Computed properties of CrIn12 (Im-3)

CrIn12 was built from CrAl12 (Im-3; itself a constructed crystal) by replacing Al by In.

PBEsol: plane-wave DFT, gave the structure
HSE06: hybrid DFT, relaxed for itself
SevenNet-l3i5: machine-learned potential, relaxed for itself

Computing times, on virtual CPUs of a shared AMD EPYC server
Method | k-points | One run
PBEsol | 6×6×6 | 85 s on 1 CPU
r2SCAN | 6×6×6 | 62 s on 2 CPUs
HSE06 | 6×6×6 | 85 s on 16 CPUs
HSE12s | 6×6×6 | 1.7 min on 16 CPUs
SevenNet-l3i5 | n/a | under 1 s on 1 CPU
PBEsol+DMFT (w2dynamics) | 6×6×6 | not given
One run is the wall time to compute the 13-atom cell from scratch, at fixed geometry with those k-points, plus any analysis of its bands, orbitals and charges, which differs between methods. DMFT's k-points and times are for primitive cells, which can have fewer atoms, and one run covers its bands and all the iterations of its loop.

HSE06 tends to make a metal's bands too wide and its moments too large, so a GGA is often nearer to measurement. Bulk CrIn12 was computed with parallel spins. At its relaxed geometry under PBEsol, the lower of two antiparallel starts ends about 50 meV per magnetic atom lower, so the moment, gap and stability given are not the ground state's.

The crystal is cubic (Im-3). Its primitive cell in extended XYZ format, in Å:
13
Lattice="-4.2757 4.2757 4.2757 4.2757 -4.2757 4.2757 4.2757 4.2757 -4.2757" pbc="T T T"
In 5.905 1.565 0
In -1.63 2.711 4.276
In 1.63 2.711 4.276
In 2.646 1.565 0
In 2.711 4.276 -1.63
In 1.565 0 5.905
In 1.565 0 2.646
In 2.711 4.276 1.63
In 0 2.646 1.565
In 4.276 1.63 2.711
In 4.276 -1.63 2.711
In 0 5.905 1.565
Cr 0 0 0

Property | Method and value
Formation energy (eV/atom) | PBEsol gives 0.085, HSE06 gives 0.010, SevenNet-l3i5 gives 0.062
Spin moment per atom (μB) | PBEsol gives 0.27, HSE06 gives 0.33
Volume per atom (Å³) | PBEsol gives 24.05, HSE06 gives 25.52, SevenNet-l3i5 gives 25.51
Bulk modulus (GPa) | PBEsol gives 45, SevenNet-l3i5 gives 40

It has no band gap in PBEsol, and the states at the Fermi level are mainly In p and In s. It has none in HSE06 or HSE12s either. Dynamical mean-field theory (PBEsol+DMFT in w2dynamics; U = 4.5 eV and J = 0.7 eV on Cr d) describes the paramagnet at 600 K. Such results depend on U and J. The paramagnet is a metal whose carriers scatter off the localised d electrons of Cr, so no mass enhancement is given. It has unscreened d moments of up to 4.1 μB.

At 0 K, PBEsol finds no imaginary vibration at the zone centre. In PBEsol it is unstable against its elements.